Relaxed surfaces of Pt5O4Al2 (R3m)

Miller indices refer to the conventional cell with roughly a = 2.8 Å, c = 59.2 Å. A slab's termination, or an adsorbate's site, needn't be the most stable one. Unless it was free, the lattice is the bulk crystal's, which may come from another functional.

A (0001) slab (2 Al, 4 O and 5 Pt atoms), relaxed in r2SCAN:
11
Lattice="2.767 0 0 -1.3835 2.3963 0 0 0 31.5753" pbc="T T F"
Pt 0 0 7.16
Pt 0 0 9.677
O 0 0 11.808
Al 1.384 0.799 12.756
O 0 1.598 13.757
Pt 0 1.598 15.788
O 0 1.598 17.819
Al 1.384 0.799 18.819
O 0 0 19.768
Pt 0 0 21.899
Pt 0 0 24.415

A (10-11) slab (10 Al, 20 O and 25 Pt atoms), relaxed in r2SCAN with the first 21 atoms held:
55
Lattice="2.767 0 0 -1.3835 19.7313 0 0 0 25.8271" pbc="T T F"
Pt 1.384 18.682 10.831
Pt 1.384 16.152 10.934
O 1.384 13.988 11.022
O 1.384 6.036 11.344
Pt 1.384 3.872 11.431
Pt 1.384 1.341 11.534
O 0 12.071 11.899
Pt 0 10.044 11.981
O 0 8.017 12.063
Al 1.384 13.111 12.656
Al 1.384 7.042 12.902
Pt 0 18.779 13.226
Pt 0 16.249 13.328
O 0 14.085 13.416
O 0 6.133 13.738
Pt 0 3.969 13.826
Pt 0 1.438 13.928
O 1.384 12.168 14.293
Pt 1.384 10.141 14.375
O 1.384 8.114 14.457
Al 0 13.208 15.05
O 0 11.899 7.016
O 0 7.814 7.184
Pt 0 9.861 7.18
Al 1.384 12.728 7.807
Al 1.384 7.054 8.037
O 0 13.872 8.468
Pt 0 16.122 8.59
Pt 0 18.661 8.561
O 0 5.962 8.786
Pt 0 3.761 9.093
Pt 0 1.239 9.163
O 1.384 11.978 9.506
Pt 1.384 9.953 9.606
O 1.384 7.926 9.675
Al 0 13.044 10.216
Al 0 6.919 10.47
Al 0 7.172 15.331
Pt 1.384 18.865 15.537
Pt 1.384 16.347 15.635
O 1.384 14.194 15.781
Pt 1.384 4.073 16.125
O 1.384 6.225 16.12
Pt 1.384 1.553 16.186
Pt 0 10.242 16.822
O 0 12.309 16.832
O 0 8.181 17.02
Al 1.384 13.506 17.484
Al 1.384 7.025 17.773
Pt 0 18.976 17.886
Pt 0 16.441 17.978
O 0 14.32 18.265
Pt 0 1.571 18.461
Pt 0 4.119 18.469
O 0 6.276 18.607

A (01-12) slab (10 Al, 20 O and 25 Pt atoms), relaxed in r2SCAN with the first 19 atoms held:
55
Lattice="2.767 0 0 0 19.7797 0 0 0 26.231" pbc="T T F"
O 1.384 5.537 10.933
O 1.384 13.47 11.576
Pt 1.384 15.628 11.751
O 0 7.417 11.887
Pt 1.384 18.153 11.956
Pt 0 9.439 12.051
O 0 11.461 12.215
Al 1.384 6.348 12.602
Pt 0 0.661 12.942
Pt 0 3.185 13.147
Al 1.384 12.401 13.092
O 0 5.344 13.322
O 0 13.276 13.965
Pt 0 15.435 14.139
O 1.384 7.224 14.275
Pt 0 17.959 14.344
Pt 1.384 9.245 14.439
O 1.384 11.267 14.603
Al 0 6.154 14.99
O 0 7.8 7.014
Pt 0 9.832 7.257
O 0 11.874 7.342
Al 1.384 6.951 7.773
Al 1.384 12.592 8.229
Pt 0 1.075 8.402
O 0 5.778 8.387
Pt 0 3.586 8.488
O 0 13.649 9.024
Pt 0 15.82 9.407
O 1.384 7.614 9.505
Pt 0 18.323 9.644
Pt 1.384 9.634 9.681
O 1.384 11.654 9.829
Al 0 6.523 10.174
Pt 1.384 0.839 10.65
Al 0 12.624 10.668
Pt 1.384 3.374 10.836
Pt 1.384 0.485 15.242
Pt 1.384 3 15.454
Al 0 12.177 15.512
O 1.384 5.141 15.684
O 1.384 13.084 16.347
Pt 1.384 15.251 16.433
Pt 1.384 17.788 16.623
O 0 6.981 16.802
Pt 0 9.038 16.876
O 0 11.085 17.148
Al 1.384 5.767 17.413
Pt 0 0.319 17.564
Pt 0 2.831 17.799
Al 1.384 12.188 17.951
O 0 4.931 18.168
O 0 12.882 18.838
Pt 0 15.009 18.768
Pt 0 17.531 18.86

A (10-14) slab (10 Al, 20 O and 25 Pt atoms), relaxed in r2SCAN with the first 22 atoms held:
55
Lattice="2.767 0 0 0 19.9723 0 0 0 26.9716" pbc="T T F"
O 0 12.5 11.841
O 1.384 6.442 12.014
Pt 0 10.498 12.165
Pt 1.384 4.304 12.36
Pt 0 19.32 12.354
O 0 8.496 12.49
Al 1.384 13.623 12.468
Pt 1.384 1.804 12.765
Pt 0 16.819 12.759
O 0 14.682 13.106
Al 1.384 7.628 13.44
O 1.384 12.884 14.206
O 0 6.826 14.379
Pt 1.384 10.881 14.531
Pt 0 4.688 14.725
Pt 1.384 19.703 14.72
Al 0 14.007 14.834
O 1.384 8.879 14.855
Pt 0 2.188 15.131
Pt 1.384 17.203 15.125
O 1.384 15.065 15.471
Al 0 8.011 15.805
O 0 11.71 7
Pt 0 9.705 7.409
O 0 7.679 7.662
Al 1.384 12.612 7.688
Pt 0 18.451 7.927
O 0 13.835 8.198
Pt 0 15.979 8.158
Al 1.384 7.04 8.607
O 0 6.056 9.487
O 1.384 12.104 9.47
Pt 1.384 10.106 9.814
Pt 0 3.926 10.046
O 1.384 8.107 10.125
Al 0 13.243 10.055
Pt 1.384 19.011 10.099
Pt 0 1.448 10.448
Pt 1.384 16.462 10.466
O 1.384 14.29 10.704
Al 0 7.211 11.041
O 1.384 7.188 16.724
O 0 13.312 16.713
Pt 0 11.271 16.939
Pt 0 0.055 17.034
Pt 1.384 5.022 17.003
Al 1.384 14.566 17.235
Pt 1.384 2.476 17.39
O 0 9.251 17.358
Pt 0 17.53 17.438
O 0 15.454 17.934
Al 1.384 8.231 18.237
O 0 7.618 19.191
Pt 0 5.525 19.293
Pt 0 3.045 19.559
